Relaxed structures from a DFT study of HCN adsorbed on Si-terminated tetragonal WSi2(112)

They can include metastable forms and reference structures, such as a clean host or a free molecule. Learned potentials proposed many of the starting structures, and made any amorphous part.

A slab (CHNSi60W24), relaxed in rev-vdW-DF2 with the first 48 atoms held:
87
Lattice="12.8777 0 0 -3.2607 9.6582 0 0 0 22.5" pbc="T T F"
Si 3.079 3.092 6
Si 9.518 3.092 6
Si -0.154 6.311 6
Si 6.285 6.311 6
Si 3.051 9.531 6
Si 9.49 9.531 6
Si 5.51 2.3 6.67
Si 11.949 2.3 6.67
Si 2.276 5.519 6.67
Si 8.715 5.519 6.67
Si -0.957 8.739 6.67
Si 5.482 8.739 6.67
W 1.479 1.485 7.322
W 7.918 1.485 7.322
W 4.685 4.705 7.322
W 11.124 4.705 7.322
W 1.451 7.924 7.322
W 7.89 7.924 7.322
Si 3.887 0.671 7.973
Si 10.326 0.671 7.973
Si 0.654 3.89 7.973
Si 7.093 3.89 7.973
Si 3.86 7.109 7.973
Si 10.299 7.109 7.973
Si 3.085 3.098 8.643
Si 9.524 3.098 8.643
Si -0.148 6.317 8.643
Si 6.29 6.317 8.643
Si 3.057 9.537 8.643
Si 9.496 9.537 8.643
W 5.493 2.283 9.294
W 11.932 2.283 9.294
W 2.26 5.503 9.294
W 8.699 5.503 9.294
W -0.973 8.722 9.294
W 5.465 8.722 9.294
Si 1.462 1.468 9.946
Si 7.901 1.468 9.946
Si 4.668 4.688 9.946
Si 11.107 4.688 9.946
Si 1.435 7.907 9.946
Si 7.874 7.907 9.946
Si 3.893 0.676 10.616
Si 10.332 0.676 10.616
Si 0.66 3.896 10.616
Si 7.099 3.896 10.616
Si 3.866 7.115 10.616
Si 10.304 7.115 10.616
W 3.067 3.088 11.273
W 9.522 3.091 11.305
W -0.151 6.312 11.258
W 6.291 6.32 11.318
W 3.044 9.518 11.272
W 9.479 9.529 11.272
Si 5.483 2.29 11.872
Si 11.95 2.281 11.896
Si 2.271 5.514 11.879
Si 8.716 5.503 11.91
Si -0.961 8.739 11.878
Si 5.484 8.722 11.883
Si 11.146 4.748 12.531
Si 7.822 1.431 12.633
Si 7.872 7.932 12.735
Si 1.429 1.46 12.791
Si 4.631 4.688 12.768
Si 1.41 7.91 12.768
W 3.917 0.698 13.183
W 10.368 0.739 13.232
W 0.663 3.93 13.198
W 7.11 3.897 13.167
W 3.887 7.135 13.187
W 10.329 7.132 13.165
Si 3.01 3.094 13.889
Si -0.233 6.304 13.88
Si 6.222 6.296 13.941
Si 2.993 9.532 13.908
Si 9.441 9.515 13.909
Si 9.204 2.849 13.996
Si 5.395 2.526 14.373
Si 8.576 5.706 14.423
Si 2.149 5.767 14.375
Si -1.06 8.943 14.373
Si 5.359 8.985 14.366
Si 11.751 2.719 14.454
N 10.299 3.711 15.146
C 9.948 4.954 15.509
H 10.553 5.503 16.241

A slab (CHNSi60W24), relaxed in rev-vdW-DF2 with the first 48 atoms held:
87
Lattice="12.8777 0 0 -3.2607 9.6582 0 0 0 22.5" pbc="T T F"
Si 3.079 3.092 6
Si 9.518 3.092 6
Si -0.154 6.311 6
Si 6.285 6.311 6
Si 3.051 9.531 6
Si 9.49 9.531 6
Si 5.51 2.3 6.67
Si 11.949 2.3 6.67
Si 2.276 5.519 6.67
Si 8.715 5.519 6.67
Si -0.957 8.739 6.67
Si 5.482 8.739 6.67
W 1.479 1.485 7.322
W 7.918 1.485 7.322
W 4.685 4.705 7.322
W 11.124 4.705 7.322
W 1.451 7.924 7.322
W 7.89 7.924 7.322
Si 3.887 0.671 7.973
Si 10.326 0.671 7.973
Si 0.654 3.89 7.973
Si 7.093 3.89 7.973
Si 3.86 7.109 7.973
Si 10.299 7.109 7.973
Si 3.085 3.098 8.643
Si 9.524 3.098 8.643
Si -0.148 6.317 8.643
Si 6.29 6.317 8.643
Si 3.057 9.537 8.643
Si 9.496 9.537 8.643
W 5.493 2.283 9.294
W 11.932 2.283 9.294
W 2.26 5.503 9.294
W 8.699 5.503 9.294
W -0.973 8.722 9.294
W 5.465 8.722 9.294
Si 1.462 1.468 9.946
Si 7.901 1.468 9.946
Si 4.668 4.688 9.946
Si 11.107 4.688 9.946
Si 1.435 7.907 9.946
Si 7.874 7.907 9.946
Si 3.893 0.676 10.616
Si 10.332 0.676 10.616
Si 0.66 3.896 10.616
Si 7.099 3.896 10.616
Si 3.866 7.115 10.616
Si 10.304 7.115 10.616
W 3.065 3.1 11.287
W 9.507 3.082 11.28
W -0.152 6.315 11.28
W 6.281 6.306 11.284
W 3.057 9.528 11.292
W 9.497 9.528 11.28
Si 5.503 2.295 11.892
Si 11.93 2.333 11.906
Si 2.275 5.519 11.886
Si 8.724 5.511 11.895
Si -0.969 8.742 11.879
Si 5.509 8.712 11.884
Si 1.476 1.473 12.681
Si 7.883 1.498 12.684
Si 1.417 7.897 12.71
Si 4.647 4.71 12.752
Si 7.864 7.898 12.756
Si 11.07 4.663 12.861
W 10.432 0.664 13.118
W 3.901 0.72 13.19
W 0.661 3.93 13.207
W 7.104 3.915 13.174
W 3.906 7.164 13.222
W 10.331 7.159 13.181
Si 2.993 3.1 13.906
Si -0.185 6.31 13.9
Si 6.252 6.318 13.916
Si 2.898 9.523 13.889
Si 9.5 9.515 13.893
Si 9.406 3.251 13.965
Si 5.339 2.617 14.401
Si 2.247 5.697 14.38
Si 8.616 5.744 14.427
Si -0.867 8.752 14.393
Si 5.181 9.369 14.398
Si -0.696 2.149 14.482
N 10.259 1.937 14.911
C 9.846 0.609 15.282
H 10.491 0.126 16.024

A slab (CHNSi60W24), relaxed in rev-vdW-DF2 with the first 48 atoms held:
87
Lattice="12.8777 0 0 -3.2607 9.6582 0 0 0 22.5" pbc="T T F"
Si 3.079 3.092 6
Si 9.518 3.092 6
Si -0.154 6.311 6
Si 6.285 6.311 6
Si 3.051 9.531 6
Si 9.49 9.531 6
Si 5.51 2.3 6.67
Si 11.949 2.3 6.67
Si 2.276 5.519 6.67
Si 8.715 5.519 6.67
Si -0.957 8.739 6.67
Si 5.482 8.739 6.67
W 1.479 1.485 7.322
W 7.918 1.485 7.322
W 4.685 4.705 7.322
W 11.124 4.705 7.322
W 1.451 7.924 7.322
W 7.89 7.924 7.322
Si 3.887 0.671 7.973
Si 10.326 0.671 7.973
Si 0.654 3.89 7.973
Si 7.093 3.89 7.973
Si 3.86 7.109 7.973
Si 10.299 7.109 7.973
Si 3.085 3.098 8.643
Si 9.524 3.098 8.643
Si -0.148 6.317 8.643
Si 6.29 6.317 8.643
Si 3.057 9.537 8.643
Si 9.496 9.537 8.643
W 5.493 2.283 9.294
W 11.932 2.283 9.294
W 2.26 5.503 9.294
W 8.699 5.503 9.294
W -0.973 8.722 9.294
W 5.465 8.722 9.294
Si 1.462 1.468 9.946
Si 7.901 1.468 9.946
Si 4.668 4.688 9.946
Si 11.107 4.688 9.946
Si 1.435 7.907 9.946
Si 7.874 7.907 9.946
Si 3.893 0.676 10.616
Si 10.332 0.676 10.616
Si 0.66 3.896 10.616
Si 7.099 3.896 10.616
Si 3.866 7.115 10.616
Si 10.304 7.115 10.616
W 3.078 3.084 11.273
W 9.513 3.089 11.291
W -0.159 6.303 11.274
W 6.285 6.3 11.278
W 3.046 9.535 11.275
W 9.485 9.526 11.273
Si 5.506 2.315 11.875
Si 11.942 2.295 11.882
Si 2.282 5.514 11.878
Si 8.69 5.515 11.886
Si -0.964 8.739 11.868
Si 5.474 8.745 11.879
Si 11.14 4.673 12.716
Si 1.438 7.879 12.748
Si 7.888 7.888 12.749
Si 1.466 1.446 12.753
Si 7.892 1.452 12.783
Si 4.679 4.652 12.8
W 3.899 0.694 13.165
W 10.359 0.701 13.185
W 0.692 3.925 13.183
W 3.892 7.143 13.178
W 10.348 7.161 13.17
W 7.128 3.919 13.262
Si 3.093 3.03 13.894
Si 9.521 3.013 13.915
Si -0.136 6.26 13.894
Si 6.304 6.259 13.89
Si 3.052 9.445 13.881
Si 9.494 9.47 13.894
Si 5.704 2.049 14.413
Si -0.65 2.168 14.379
Si 2.52 5.411 14.38
Si 9.127 5.375 14.358
Si -0.708 8.629 14.357
Si 5.76 8.593 14.377
C 6.886 3.57 15.488
N 6.118 2.658 16.006
H 7.445 4.221 16.201

A slab (CHNSi60W24), relaxed in rev-vdW-DF2 with the first 48 atoms held:
87
Lattice="12.8777 0 0 -3.2607 9.6582 0 0 0 22.5" pbc="T T F"
Si 3.079 3.092 6
Si 9.518 3.092 6
Si -0.154 6.311 6
Si 6.285 6.311 6
Si 3.051 9.531 6
Si 9.49 9.531 6
Si 5.51 2.3 6.67
Si 11.949 2.3 6.67
Si 2.276 5.519 6.67
Si 8.715 5.519 6.67
Si -0.957 8.739 6.67
Si 5.482 8.739 6.67
W 1.479 1.485 7.322
W 7.918 1.485 7.322
W 4.685 4.705 7.322
W 11.124 4.705 7.322
W 1.451 7.924 7.322
W 7.89 7.924 7.322
Si 3.887 0.671 7.973
Si 10.326 0.671 7.973
Si 0.654 3.89 7.973
Si 7.093 3.89 7.973
Si 3.86 7.109 7.973
Si 10.299 7.109 7.973
Si 3.085 3.098 8.643
Si 9.524 3.098 8.643
Si -0.148 6.317 8.643
Si 6.29 6.317 8.643
Si 3.057 9.537 8.643
Si 9.496 9.537 8.643
W 5.493 2.283 9.294
W 11.932 2.283 9.294
W 2.26 5.503 9.294
W 8.699 5.503 9.294
W -0.973 8.722 9.294
W 5.465 8.722 9.294
Si 1.462 1.468 9.946
Si 7.901 1.468 9.946
Si 4.668 4.688 9.946
Si 11.107 4.688 9.946
Si 1.435 7.907 9.946
Si 7.874 7.907 9.946
Si 3.893 0.676 10.616
Si 10.332 0.676 10.616
Si 0.66 3.896 10.616
Si 7.099 3.896 10.616
Si 3.866 7.115 10.616
Si 10.304 7.115 10.616
W 3.072 3.079 11.272
W 9.506 3.09 11.271
W -0.166 6.307 11.274
W 6.289 6.311 11.305
W 3.058 9.539 11.317
W 9.493 9.531 11.258
Si 5.512 2.284 11.883
Si 11.943 2.301 11.878
Si 2.25 5.509 11.872
Si 8.717 5.5 11.896
Si -0.963 8.734 11.879
Si 5.483 8.722 11.909
Si 7.914 7.968 12.531
Si 4.59 4.65 12.634
Si 7.9 1.493 12.736
Si 1.438 1.47 12.767
Si 11.074 4.678 12.794
Si 1.398 7.907 12.768
W 3.915 0.696 13.187
W 10.356 0.693 13.165
W 0.684 3.916 13.183
W 7.134 3.958 13.231
W 3.877 7.116 13.167
W 10.308 7.15 13.199
Si 3.023 3.092 13.908
Si 9.472 3.078 13.907
Si -0.22 6.313 13.888
Si 2.989 9.515 13.94
Si 9.413 9.523 13.88
Si 5.971 6.069 13.996
Si 5.39 2.543 14.367
Si 11.855 2.491 14.374
Si 2.167 5.739 14.374
Si 5.343 8.924 14.422
Si -1.079 8.981 14.376
Si 8.52 5.936 14.456
N 7.067 6.929 15.144
C 6.717 8.173 15.508
H 7.322 8.724 16.238

A slab (CHNSi60W24), relaxed in rev-vdW-DF2 with the first 48 atoms held:
87
Lattice="12.8777 0 0 -3.2607 9.6582 0 0 0 22.5" pbc="T T F"
Si 3.079 3.092 6
Si 9.518 3.092 6
Si -0.154 6.311 6
Si 6.285 6.311 6
Si 3.051 9.531 6
Si 9.49 9.531 6
Si 5.51 2.3 6.67
Si 11.949 2.3 6.67
Si 2.276 5.519 6.67
Si 8.715 5.519 6.67
Si -0.957 8.739 6.67
Si 5.482 8.739 6.67
W 1.479 1.485 7.322
W 7.918 1.485 7.322
W 4.685 4.705 7.322
W 11.124 4.705 7.322
W 1.451 7.924 7.322
W 7.89 7.924 7.322
Si 3.887 0.671 7.973
Si 10.326 0.671 7.973
Si 0.654 3.89 7.973
Si 7.093 3.89 7.973
Si 3.86 7.109 7.973
Si 10.299 7.109 7.973
Si 3.085 3.098 8.643
Si 9.524 3.098 8.643
Si -0.148 6.317 8.643
Si 6.29 6.317 8.643
Si 3.057 9.537 8.643
Si 9.496 9.537 8.643
W 5.493 2.283 9.294
W 11.932 2.283 9.294
W 2.26 5.503 9.294
W 8.699 5.503 9.294
W -0.973 8.722 9.294
W 5.465 8.722 9.294
Si 1.462 1.468 9.946
Si 7.901 1.468 9.946
Si 4.668 4.688 9.946
Si 11.107 4.688 9.946
Si 1.435 7.907 9.946
Si 7.874 7.907 9.946
Si 3.893 0.676 10.616
Si 10.332 0.676 10.616
Si 0.66 3.896 10.616
Si 7.099 3.896 10.616
Si 3.866 7.115 10.616
Si 10.304 7.115 10.616
W 3.075 3.086 11.267
W 9.516 3.082 11.32
W -0.155 6.303 11.275
W 6.276 6.323 11.269
W 3.05 9.528 11.277
W 9.496 9.534 11.27
Si 5.499 2.293 11.88
Si 11.918 2.303 11.932
Si 2.264 5.519 11.879
Si 8.713 5.524 11.898
Si -0.954 8.723 11.877
Si 5.473 8.739 11.902
Si 1.523 1.466 12.591
Si 7.9 1.47 12.74
Si 4.638 4.674 12.743
Si 7.867 7.928 12.693
Si 11.117 4.683 12.806
Si 1.448 7.888 12.758
W 7.064 3.941 13.143
W 3.914 0.705 13.19
W 0.696 3.899 13.18
W 3.889 7.136 13.179
W 10.333 7.158 13.163
W 10.365 0.671 13.291
Si 3.063 3.037 13.892
Si -0.14 6.236 13.902
Si 6.264 6.284 13.874
Si 9.534 9.435 13.863
Si 3.065 9.521 13.885
Si 9.353 3.428 13.953
Si 5.618 2.305 14.401
Si 2.505 5.407 14.385
Si -0.698 8.579 14.379
Si 5.546 8.668 14.43
Si -0.333 2.062 14.513
Si 8.62 5.771 14.453
C 9.777 2.041 15.1
N 11.038 1.577 15.222
H 9.025 1.648 15.805
